Relaxed structures from a DFT study of a regular O atom near the interface of amorphous Al2O3 on amorphous InGa3Zn2O8

They can include metastable forms and reference structures, such as a clean host or a free molecule. Learned potentials proposed many of the starting structures, and made any amorphous part.

A reaction's end (Al52Ga30HIn10O158Zn20, charge +1), relaxed in r2SCAN:
271
Lattice="11 0 0 0 11 0 0 0 25.3497" pbc="T T T"
Ga 8.338 3.876 0.226
O 7.835 9.367 0.247
O 0.272 9.905 0.297
In 2.511 3.899 0.408
Zn 7.497 0.319 0.691
Zn 3.609 0.624 0.657
O 5.595 7.195 0.756
Ga 9.567 9.095 0.919
Ga 5.532 5.243 0.977
Ga 3.428 7.333 1.034
O 8.915 5.444 1.144
O 5.79 3.191 1.214
O 3.67 5.455 1.179
In 10.937 6.193 1.188
O 1.495 7.713 1.206
O 2.998 2.262 1.624
O 8.947 2.795 1.624
Zn 10.893 2.876 1.661
O 3.282 10.066 1.738
O 0.354 1 1.776
Zn 1.426 9.673 1.909
O 8.958 10.548 2.139
O 6.24 0.336 2.196
O 0.734 4.487 2.276
O 9.83 7.786 2.313
Ga 5.985 2.082 2.618
Zn 8.264 6.362 2.745
O 5.965 5.499 2.838
O 3.901 7.78 2.843
Ga 10.262 0.384 3.145
O 7.246 7.932 3.22
Zn 8.656 3.602 3.296
Ga 2.778 1.959 3.385
Ga 5.589 7.262 3.443
In 7.263 9.969 3.44
Ga 3.829 9.811 3.465
O 0.348 9.83 3.599
O 4.585 2.538 3.854
Zn 4.694 4.565 3.888
O 0.918 6.734 3.922
Ga 10.663 8.076 3.945
O 7.185 2.429 4.004
Ga 1.175 4.829 4.017
O 2.869 0.321 4.132
O 9.91 1.833 4.297
O 8.7 5.189 4.29
O 1.651 2.901 4.45
Zn 2.76 7.12 4.412
O 5.404 9.675 4.398
O 3.027 5.161 4.683
O 8.593 10.635 4.936
O 2.936 8.906 5.107
Zn 1.58 10.339 5.113
Ga 8.233 1.458 5.245
O 5.08 7.15 5.28
Ga 5.491 2.428 5.521
O 5.853 4.262 5.639
O 9.99 7.988 5.63
O 0.423 4.656 5.756
Zn 10.605 2.881 5.854
Ga 4.628 8.847 6.019
O 6.589 1.094 6.154
In 7.795 4.941 6.17
In 2.34 3.735 6.324
O 8.683 2.837 6.533
Zn 4.794 5.751 6.543
Zn 10.707 6.307 6.544
O 4.024 2.485 6.7
In 9.02 9.512 6.674
O 0.491 10.348 6.652
O 4.54 10.431 7.042
O 7.002 9.087 7.193
O 0.941 2.427 7.392
O 1.24 7.119 7.437
O 9.143 5.721 7.465
Ga 6.325 10.791 7.519
Zn 1.525 0.56 7.745
O 3.245 5.156 7.669
Ga 0.775 8.814 7.711
O 6.276 5.851 7.788
O 4.201 8.017 7.899
O 8.699 0.196 8.073
Ga 4.436 1.952 8.4
H 3.529 4.555 8.39
In 8.086 2.213 8.537
O 10.065 8.938 8.502
O 6.116 1.273 8.735
Zn 2.718 6.892 8.727
Ga 3.862 9.802 8.719
In 6.179 7.799 8.814
O 2.007 9.564 8.832
O 3.152 0.782 8.899
Ga 0.452 2.713 9.189
Ga 5.794 4.834 9.301
Zn 8.957 5.112 9.267
O 9.755 3.211 9.518
O 4.419 3.48 9.479
O 7.335 3.948 9.458
O 0.26 0.839 9.644
O 5.578 9.789 9.562
Ga 9.599 10.886 9.734
O 1.662 3.95 9.827
O 7.809 7.308 9.992
Ga 9.525 7.927 9.954
O 4.936 6.275 10.057
O 10.173 6.268 10.321
Zn 1.905 0.046 10.36
O 8.268 1.022 10.546
Zn 6.353 0.299 10.588
O 2.144 6.942 10.638
Ga 3.119 3.353 10.843
O 9.832 9.488 11.006
In 0.788 5.391 11.222
O 3.06 9.801 11.237
O 2.484 1.745 11.483
In 9.208 2.62 11.677
Zn 7.886 6.337 11.782
Ga 4.477 6.383 11.844
Ga 2.234 8.323 11.908
O 5.337 1.087 12.038
O 0.054 3.545 12.081
O 3.595 4.662 12.055
O 8.295 4.505 12.16
O 6.126 6.934 12.447
Zn 3.716 0.172 12.487
O 10.328 1.054 12.803
Ga 1.101 1.549 12.779
Ga 9.899 9.15 12.866
O 3.524 7.51 12.994
O 8.549 7.875 12.969
O 0.676 8.363 12.997
O 0.703 5.674 13.307
Ga 6.227 1.89 13.406
O 2.016 0.039 13.455
O 8.074 2.125 13.601
O 6.042 3.708 13.636
Ga 6.795 8.277 13.567
Zn 4.154 4.122 13.797
Al 7.882 4.118 13.833
O 6.6 10.077 13.765
Al 0.213 4.083 13.879
O 1.432 2.787 14.031
Al 0.755 7.099 14.29
O 9.753 10.048 14.46
Ga 9.485 0.96 14.583
O 9.577 4.031 14.598
O 7.546 5.636 14.788
Al 3.796 7.537 14.849
O 4.251 5.731 15.001
O 5.557 1.393 15.109
O 5.816 7.645 15.101
O 3.447 9.34 15.09
Al 2.074 10.494 15.117
O 2.146 6.85 15.284
O 10.386 7.31 15.342
Al 6.518 10.872 15.312
O 3.357 3.455 15.521
Al 5.926 5.817 15.619
Al 8.825 6.52 15.734
Al 1.551 2.529 15.812
O 0.889 4.323 15.822
O 8.107 0.406 15.907
O 10.604 1.926 15.875
Al 2.585 5.164 15.854
O 2.371 0.969 16.027
Al 10.014 9.023 15.977
O 0.758 9.675 16.022
O 8.321 8.243 16.083
Al 4.857 2.72 16.176
Al 9.874 3.581 16.382
O 5.89 4.15 16.465
O 5.809 9.832 16.519
Al 6.66 8.241 16.745
Al 4.143 9.393 16.742
O 9.072 5.206 16.932
O 8.181 2.896 16.958
O 4.123 7.672 17.003
O 6.764 6.398 17.177
Al 7.4 4.449 17.366
Al 8.065 1.234 17.479
O 2.676 5.324 17.601
O 4.42 1.97 17.666
O 2.995 10.226 17.659
O 1.663 2.599 17.751
Al 1.246 9.654 17.757
Al 2.795 1.053 17.912
Al 2.961 6.998 18.147
O 10.287 9.151 18.071
O 10.444 3.499 18.183
O 1.504 7.989 18.231
O 6.641 0.642 18.335
Al 1.309 4.36 18.355
O 9.473 0.842 18.476
Al 0.036 1.828 18.518
O 6.954 8.566 18.47
O 1.013 0.242 18.565
O 0.239 5.759 18.589
Al 9.577 5.091 18.945
Al 7.357 6.861 18.938
Al 10.864 7.466 18.949
O 7.619 4.811 19.086
O 9.107 6.9 19.071
Al 5.244 1.585 19.218
Al 9.558 10.27 19.333
Al 6.483 10.089 19.389
O 3.502 0.971 19.671
O 4.829 9.376 19.655
O 3.561 6.818 19.777
O 6.069 2.939 20.134
O 1.993 4.26 20.073
O 6.066 6.468 20.096
O 0.58 1.921 20.232
O 8.068 10.105 20.228
Al 1.092 0.174 20.466
Al 6.248 4.726 20.529
O 5.817 0.487 20.629
Al 5.007 7.855 20.646
O 2.212 9.767 20.591
O 9.884 4.729 20.668
O 0.287 7.527 20.674
Al 3.887 10.504 20.673
Al 3.041 5.517 20.827
O 10.55 10.335 20.757
Al 1.401 3.046 21.246
O 4.47 4.624 21.397
Al 6.671 1.844 21.486
Al 0.134 5.856 21.531
Al 1.829 8.173 21.533
O 6.348 8.61 21.624
O 1.889 6.262 21.929
O 3.685 8.203 21.895
Al 7.711 9.591 21.892
O 8.351 2.358 21.975
O 7.283 4.893 22.038
Al 8.974 4.229 22.143
O 1.098 0.429 22.266
O 2.776 2.464 22.259
O 0.483 3.978 22.391
O 4.011 10.947 22.486
Al 10.726 10.193 22.582
Al 4.22 3.408 22.662
O 9.197 9.07 22.717
O 5.713 2.472 22.849
O 9.867 6.046 22.767
O 7.206 0.11 22.863
Al 2.571 0.834 23.043
O 0.919 8.851 23.042
Al 8.538 1.374 23.467
Al 6.653 5.769 23.453
O 5.082 6.399 23.461
Al 9.316 7.484 23.542
Al 4.278 7.913 23.501
Al 5.473 10.805 23.521
O 10.037 0.485 23.883
O 9.319 3.773 23.95
Al 0.084 3.967 24.066
O 7.653 7.117 24.055
O 5.445 9.15 24.159
O 4.104 3.493 24.425
O 2.153 0.542 24.697
O 2.956 8.017 24.665
Al 5.755 2.612 24.768
O 6.676 4.581 24.836
Al 1.135 8.402 24.785
O 5.197 0.863 24.911
O 7.585 1.933 24.871
O 0.97 5.174 24.977
O 10.334 7.719 24.983
O 0.558 2.599 25.087
Al 6.63 8.189 25.072
Al 0.447 0.753 25.235

A reaction's end (Al52Ga30HIn10O158Zn20, charge +1), relaxed in HSE06:
271
Lattice="11 0 0 0 11 0 0 0 25.3497" pbc="T T T"
Ga 8.36 3.911 0.193
O 7.833 9.371 0.214
O 0.263 9.9 0.261
In 2.537 3.905 0.38
Zn 7.47 0.312 0.682
Zn 3.584 0.686 0.671
O 5.6 7.192 0.699
Ga 9.56 9.101 0.888
Ga 5.541 5.251 0.959
Ga 3.438 7.333 0.988
O 3.68 5.464 1.13
O 8.921 5.47 1.127
O 5.78 3.208 1.198
In 10.947 6.198 1.207
O 1.502 7.716 1.176
O 9.003 2.829 1.555
Zn 10.953 2.888 1.613
O 0.343 0.996 1.714
O 2.958 2.316 1.671
O 3.265 10.127 1.749
Zn 1.42 9.694 1.869
O 8.949 10.547 2.122
O 6.259 0.396 2.219
O 0.693 4.504 2.337
O 9.834 7.81 2.284
Ga 6.024 2.144 2.631
Zn 8.262 6.422 2.717
O 5.958 5.537 2.815
O 3.91 7.811 2.776
Ga 10.258 0.409 3.086
O 7.222 7.994 3.138
Zn 8.731 3.668 3.212
Ga 5.583 7.306 3.395
In 7.256 10.008 3.442
Ga 2.794 2.04 3.452
Ga 3.825 9.893 3.458
O 0.34 9.863 3.568
O 7.259 2.54 3.942
O 4.617 2.597 3.868
Zn 4.698 4.628 3.901
O 0.871 6.763 3.918
Ga 10.64 8.122 3.92
O 2.865 0.383 4.15
Ga 1.187 4.849 4.067
O 8.734 5.239 4.24
O 9.959 1.844 4.255
Zn 2.728 7.162 4.286
O 5.391 9.721 4.383
O 1.706 2.966 4.571
O 3.027 5.236 4.653
O 8.548 10.711 4.931
O 2.915 8.932 5.027
Zn 1.559 10.363 5.085
Ga 8.248 1.544 5.181
O 5.114 7.207 5.23
Ga 5.42 2.505 5.571
O 9.904 8.076 5.574
O 5.869 4.31 5.671
Zn 10.702 2.866 5.818
O 0.425 4.705 5.797
Ga 4.567 8.854 5.969
O 6.572 1.186 6.079
In 7.832 4.886 6.079
O 8.72 2.856 6.494
In 2.365 3.897 6.493
Zn 4.773 5.851 6.517
Zn 10.591 6.367 6.451
In 9.037 9.625 6.663
O 0.504 10.393 6.654
O 4.001 2.503 6.757
O 4.486 10.426 6.998
O 7.029 9.213 7.202
O 1.117 7.19 7.327
O 0.939 2.489 7.437
O 9.04 5.781 7.408
Ga 6.246 10.867 7.356
O 3.425 5.174 7.723
Ga 0.728 8.872 7.733
Zn 1.504 0.627 7.751
O 6.169 6.008 7.866
O 4.163 8.042 7.86
O 8.81 0.286 8.065
Zn 2.608 6.802 8.434
Ga 4.402 1.949 8.451
In 8.052 2.225 8.511
O 10.014 8.946 8.49
O 6.094 1.212 8.683
In 6.207 7.915 8.741
Ga 3.822 9.787 8.694
O 3.135 0.741 8.892
O 1.973 9.543 8.861
Ga 5.535 4.784 9.1
Ga 0.381 2.736 9.215
O 7.174 3.975 9.216
Zn 8.812 5.134 9.194
O 9.676 3.246 9.524
O 5.475 9.734 9.616
O 0.246 0.871 9.678
O 4.455 3.335 9.66
Ga 9.59 10.927 9.753
O 1.607 3.933 9.888
Ga 9.462 7.95 9.941
O 7.739 7.36 10.008
H 3.819 6.254 10.089
O 4.784 6.175 10.253
O 10.058 6.266 10.332
Zn 1.896 0.032 10.367
O 8.234 1.027 10.548
O 2.14 6.858 10.546
Zn 6.309 0.269 10.555
Ga 3.064 3.328 10.884
O 9.806 9.494 11.001
In 0.697 5.386 11.196
O 2.998 9.756 11.276
O 2.454 1.706 11.518
In 9.185 2.59 11.694
Zn 7.943 6.31 11.778
Ga 2.253 8.216 11.853
O 5.345 0.991 12.085
O 10.991 3.548 12.086
O 8.222 4.443 12.156
O 3.581 4.586 12.153
Ga 4.551 6.228 12.155
Zn 3.708 0.086 12.512
O 6.187 6.863 12.517
O 10.326 1.041 12.825
Ga 1.106 1.487 12.829
Ga 9.92 9.116 12.853
O 3.511 7.464 13.036
O 8.569 7.845 12.973
O 0.68 8.296 12.953
O 0.705 5.638 13.287
Ga 6.227 1.823 13.432
O 2.019 0.007 13.514
O 8.068 2.085 13.623
Ga 6.837 8.234 13.625
O 6.02 3.638 13.675
Al 7.857 4.071 13.843
O 6.617 10.022 13.824
Zn 4.117 3.972 13.866
Al 0.192 4.053 13.862
O 1.425 2.774 14.037
Al 0.756 7.058 14.269
O 9.76 10.011 14.451
Ga 9.476 0.926 14.592
O 9.564 4.022 14.602
O 7.531 5.583 14.813
Al 3.775 7.504 14.916
O 4.244 5.685 14.994
O 5.56 1.346 15.147
O 5.817 7.598 15.133
O 3.452 9.308 15.125
Al 2.079 10.457 15.166
O 2.126 6.8 15.292
O 10.381 7.272 15.317
Al 6.521 10.828 15.359
O 3.343 3.407 15.575
Al 5.912 5.774 15.642
Al 8.831 6.468 15.728
Al 1.52 2.499 15.827
O 0.875 4.29 15.835
O 8.115 0.367 15.929
O 10.593 1.907 15.868
Al 2.564 5.122 15.866
Al 10.016 8.979 15.955
O 0.746 9.633 16.038
O 2.345 0.946 16.055
O 8.327 8.191 16.084
Al 4.858 2.674 16.216
Al 9.87 3.556 16.384
O 5.877 4.112 16.497
O 5.81 9.778 16.555
Al 6.672 8.193 16.764
Al 4.143 9.352 16.782
O 9.072 5.177 16.942
O 8.179 2.869 16.962
O 4.086 7.623 16.991
O 6.757 6.354 17.196
Al 7.401 4.421 17.373
Al 8.065 1.21 17.493
O 2.659 5.29 17.607
O 4.407 1.921 17.692
O 2.967 10.192 17.654
O 1.647 2.571 17.768
Al 1.221 9.619 17.775
Al 2.776 1.018 17.928
O 10.287 9.12 18.091
O 10.437 3.475 18.19
Al 2.934 6.96 18.151
O 1.49 7.955 18.244
O 6.642 0.609 18.344
Al 1.295 4.33 18.362
O 9.479 0.827 18.478
Al 0.034 1.809 18.533
O 6.955 8.515 18.488
O 1.002 0.217 18.575
O 0.233 5.729 18.603
Al 9.575 5.059 18.956
Al 7.357 6.813 18.954
Al 10.851 7.434 18.963
O 7.617 4.774 19.094
O 9.103 6.859 19.083
Al 5.237 1.533 19.233
Al 9.572 10.258 19.333
Al 6.483 10.042 19.41
O 4.809 9.349 19.614
O 3.489 0.924 19.684
O 3.568 6.786 19.765
O 6.061 2.896 20.142
O 1.997 4.244 20.073
O 6.062 6.427 20.104
O 0.585 1.904 20.242
O 8.082 10.102 20.217
Al 1.097 0.156 20.47
Al 6.239 4.685 20.532
O 5.812 0.443 20.631
Al 5.007 7.831 20.615
O 2.195 9.736 20.585
O 9.886 4.695 20.677
O 0.278 7.495 20.682
Al 3.874 10.449 20.675
Al 3.047 5.496 20.825
O 10.553 10.326 20.759
Al 1.413 3.032 21.244
O 4.467 4.59 21.392
Al 6.673 1.799 21.487
Al 0.145 5.823 21.535
Al 1.819 8.151 21.525
O 6.355 8.628 21.544
O 1.904 6.259 21.919
O 3.691 8.213 21.863
Al 7.715 9.592 21.876
O 8.344 2.347 21.965
O 7.275 4.872 22.034
Al 8.957 4.209 22.133
O 1.101 0.405 22.266
O 2.779 2.439 22.253
O 0.531 3.998 22.386
O 4.007 10.929 22.48
Al 4.227 3.37 22.649
Al 10.724 10.179 22.576
O 9.194 9.063 22.706
O 7.204 0.113 22.842
O 5.709 2.43 22.845
O 9.878 6.026 22.768
Al 2.573 0.815 23.035
O 0.91 8.832 23.029
Al 6.65 5.771 23.433
O 5.089 6.417 23.408
Al 8.539 1.38 23.46
Al 9.329 7.475 23.524
Al 4.283 7.926 23.47
Al 5.47 10.822 23.51
O 10.034 0.485 23.861
O 9.332 3.752 23.922
Al 0.094 3.975 24.05
O 7.657 7.119 24.015
O 5.462 9.155 24.113
O 4.113 3.479 24.407
O 2.962 8.027 24.636
O 2.158 0.544 24.688
Al 5.765 2.6 24.763
O 6.688 4.591 24.82
Al 1.127 8.394 24.77
O 5.192 0.857 24.917
O 7.578 1.925 24.857
O 0.586 2.598 25.041
O 0.965 5.154 25.009
O 10.336 7.71 24.969
Al 6.638 8.19 25.031
Al 0.443 0.754 25.195

A reaction's end (Al52Ga30HIn10O158Zn20, charge +1), relaxed in HSE06:
271
Lattice="11 0 0 0 11 0 0 0 25.3497" pbc="T T T"
Ga 8.359 3.888 0.214
O 7.846 9.359 0.181
O 0.214 9.909 0.226
In 2.508 3.903 0.357
Zn 3.564 0.716 0.629
Zn 7.498 0.301 0.682
O 5.879 7.134 0.815
Ga 5.519 5.125 0.892
Ga 9.545 9.068 0.905
O 3.68 5.498 1.032
Ga 3.155 7.29 1.02
O 5.747 3.141 1.167
O 8.879 5.454 1.156
In 10.873 6.162 1.178
O 1.357 7.716 1.174
O 2.925 2.33 1.642
O 8.976 2.811 1.588
Zn 10.935 2.872 1.648
O 0.297 0.959 1.713
O 3.211 10.122 1.651
Zn 1.34 9.961 1.853
O 8.922 10.528 2.11
O 6.262 0.375 2.183
O 0.678 4.509 2.33
O 9.816 7.783 2.32
Ga 5.985 2.109 2.631
O 5.953 5.435 2.738
Ga 5.654 7.28 2.706
O 3.907 7.804 2.671
Zn 8.308 6.396 2.83
Ga 10.18 0.411 3.125
Zn 8.699 3.594 3.289
O 7.205 7.965 3.269
Ga 2.79 2.094 3.436
Ga 3.759 9.92 3.358
In 7.254 9.999 3.451
O 0.3 9.89 3.558
O 4.603 2.587 3.867
O 0.992 6.784 3.934
Ga 10.731 8.107 3.914
O 2.795 0.405 4.042
O 7.191 2.475 3.987
Zn 4.795 4.675 4.014
Ga 1.193 4.87 4.062
O 9.895 1.882 4.246
O 8.678 5.178 4.305
O 5.345 9.878 4.289
Zn 2.901 7.117 4.384
O 1.643 2.94 4.546
O 3.035 5.142 4.629
O 2.895 9.007 4.896
O 8.601 10.704 4.896
Zn 1.534 10.405 5.062
Ga 8.198 1.505 5.239
O 4.851 7.212 5.313
Ga 5.437 2.438 5.568
O 9.975 8.06 5.567
O 5.841 4.266 5.731
Ga 4.616 8.954 5.734
Zn 10.674 2.874 5.823
O 0.42 4.696 5.788
O 6.524 1.055 6.108
In 7.774 4.925 6.179
In 2.374 3.826 6.441
O 8.692 2.835 6.51
Zn 10.635 6.364 6.473
Zn 4.691 5.874 6.62
O 0.501 10.356 6.636
O 3.993 2.404 6.74
In 9.134 9.639 6.655
O 7.126 9.189 7.171
O 4.506 10.079 7.16
O 0.967 2.416 7.428
O 9.081 5.79 7.432
O 1.174 7.142 7.402
Ga 6.223 10.77 7.509
O 3.332 5.111 7.714
Ga 0.784 8.835 7.737
Zn 1.599 0.55 7.771
O 6.217 6.022 7.811
O 8.875 0.276 8.083
Ga 4.458 1.996 8.466
In 8.103 2.213 8.521
O 10.07 8.931 8.506
O 6.148 1.258 8.684
Zn 2.419 6.489 8.72
O 4.085 7.845 8.678
In 6.394 7.913 8.717
O 1.951 9.692 8.807
O 3.266 0.731 8.955
Ga 3.84 9.724 9.002
Ga 0.43 2.733 9.195
O 7.262 3.994 9.192
Ga 5.656 4.844 9.202
Zn 8.913 5.114 9.212
O 9.731 3.241 9.534
H 4.328 7.243 9.456
O 5.697 9.818 9.54
O 0.275 0.904 9.742
O 4.517 3.377 9.662
Ga 9.653 10.917 9.763
O 1.619 3.966 9.89
Ga 9.561 7.942 9.973
O 7.828 7.398 10.057
O 5.005 6.19 10.241
O 10.1 6.241 10.343
Zn 1.931 0.118 10.387
Zn 6.413 0.32 10.581
O 8.299 1.034 10.56
O 1.983 6.897 10.637
Ga 3.11 3.386 10.859
O 9.886 9.498 11.023
O 3.102 9.744 11.151
In 0.685 5.36 11.281
O 2.499 1.756 11.523
In 9.221 2.594 11.707
Zn 7.913 6.323 11.785
Ga 2.254 8.256 11.872
Ga 4.564 6.278 11.998
O 5.388 1.013 12.074
O 0.032 3.52 12.14
O 3.567 4.634 12.142
O 8.267 4.456 12.167
Zn 3.745 0.126 12.464
O 6.191 6.864 12.577
O 10.353 1.035 12.847
Ga 1.122 1.53 12.809
Ga 9.938 9.137 12.878
O 3.548 7.491 12.99
O 8.597 7.86 12.993
O 0.716 8.347 13.012
O 2.057 0.001 13.442
Ga 6.25 1.841 13.437
O 0.655 5.653 13.351
O 8.089 2.09 13.624
Ga 6.856 8.245 13.629
O 6.047 3.653 13.682
Zn 4.153 4.038 13.838
Al 7.879 4.085 13.848
O 6.627 10.033 13.822
Al 0.207 4.055 13.928
O 1.433 2.764 14.065
Al 0.76 7.085 14.308
O 9.762 10.024 14.479
Ga 9.492 0.935 14.603
O 9.57 4.006 14.633
O 7.554 5.591 14.829
Al 3.802 7.506 14.859
O 4.259 5.698 15.005
O 5.57 1.356 15.139
O 5.823 7.613 15.142
O 3.461 9.308 15.096
Al 2.088 10.458 15.11
O 2.157 6.812 15.284
O 10.395 7.285 15.37
Al 6.529 10.838 15.353
O 3.362 3.421 15.555
Al 5.928 5.788 15.635
Al 1.548 2.501 15.837
O 0.897 4.296 15.849
Al 8.837 6.486 15.752
O 8.116 0.384 15.932
O 10.601 1.905 15.904
Al 2.595 5.134 15.864
O 2.358 0.933 16.028
Al 10.018 8.993 15.984
O 0.772 9.635 16.012
O 8.322 8.205 16.09
Al 4.869 2.688 16.197
Al 9.864 3.549 16.404
O 5.884 4.124 16.494
O 5.812 9.798 16.555
Al 4.146 9.354 16.748
Al 6.663 8.203 16.761
O 8.179 2.881 16.985
O 9.079 5.182 16.962
O 4.111 7.638 17.009
O 6.766 6.362 17.2
Al 7.398 4.437 17.376
Al 8.068 1.218 17.493
O 2.67 5.299 17.609
O 4.412 1.928 17.671
Al 1.248 9.622 17.742
O 2.994 10.192 17.653
O 1.665 2.564 17.758
Al 2.789 1.014 17.906
Al 2.948 6.972 18.147
O 10.283 9.125 18.054
O 10.454 3.475 18.192
O 1.494 7.963 18.231
O 6.642 0.625 18.342
Al 1.301 4.332 18.346
O 9.478 0.822 18.477
Al 0.043 1.798 18.509
O 6.954 8.528 18.484
O 1.014 0.207 18.553
O 0.24 5.732 18.604
Al 9.578 5.067 18.945
Al 10.861 7.439 18.948
Al 7.358 6.828 18.951
O 7.61 4.788 19.099
O 9.107 6.872 19.081
Al 5.231 1.552 19.215
Al 9.561 10.248 19.314
Al 6.479 10.062 19.38
O 4.826 9.352 19.65
O 3.49 0.935 19.668
O 3.56 6.797 19.772
O 6.037 2.918 20.129
O 1.999 4.235 20.065
O 6.063 6.447 20.11
O 0.592 1.887 20.22
O 8.069 10.091 20.21
Al 1.105 0.139 20.445
Al 6.241 4.702 20.519
O 5.806 0.463 20.622
Al 5.002 7.836 20.64
O 2.219 9.727 20.591
O 9.878 4.691 20.664
O 0.286 7.495 20.668
O 10.559 10.306 20.727
Al 3.885 10.475 20.664
Al 3.038 5.497 20.817
Al 1.408 3.017 21.228
O 4.468 4.627 21.419
Al 6.653 1.823 21.468
Al 0.142 5.814 21.507
Al 1.822 8.137 21.526
O 6.334 8.607 21.617
O 1.887 6.236 21.917
O 3.685 8.146 21.905
Al 7.703 9.579 21.867
O 8.327 2.339 21.956
O 7.269 4.87 22.024
Al 8.955 4.206 22.127
O 1.099 0.395 22.24
O 2.781 2.431 22.237
O 0.508 3.961 22.375
Al 10.718 10.174 22.544
O 4.001 10.905 22.475
Al 4.217 3.377 22.646
O 9.892 6.017 22.75
O 9.194 9.059 22.674
O 7.187 0.082 22.846
O 5.703 2.444 22.831
Al 2.566 0.805 23.018
O 0.89 8.824 23.018
Al 8.508 1.347 23.436
Al 6.651 5.744 23.437
Al 9.335 7.471 23.482
Al 4.247 7.894 23.525
Al 5.459 10.766 23.508
O 5.1 6.409 23.594
O 10.021 0.487 23.817
O 9.308 3.773 23.924
Al 0.069 3.973 24.037
O 7.673 7.096 23.958
O 5.427 9.117 24.171
O 4.105 3.473 24.404
O 2.115 0.567 24.667
Al 5.766 2.559 24.734
O 2.896 8.011 24.658
O 7.578 1.896 24.846
O 6.692 4.535 24.799
Al 1.058 8.408 24.768
O 5.164 0.839 24.877
O 0.951 5.153 24.988
O 10.291 7.702 24.956
Al 6.685 8.162 24.986
O 0.528 2.603 25.055
Al 0.391 0.768 25.154
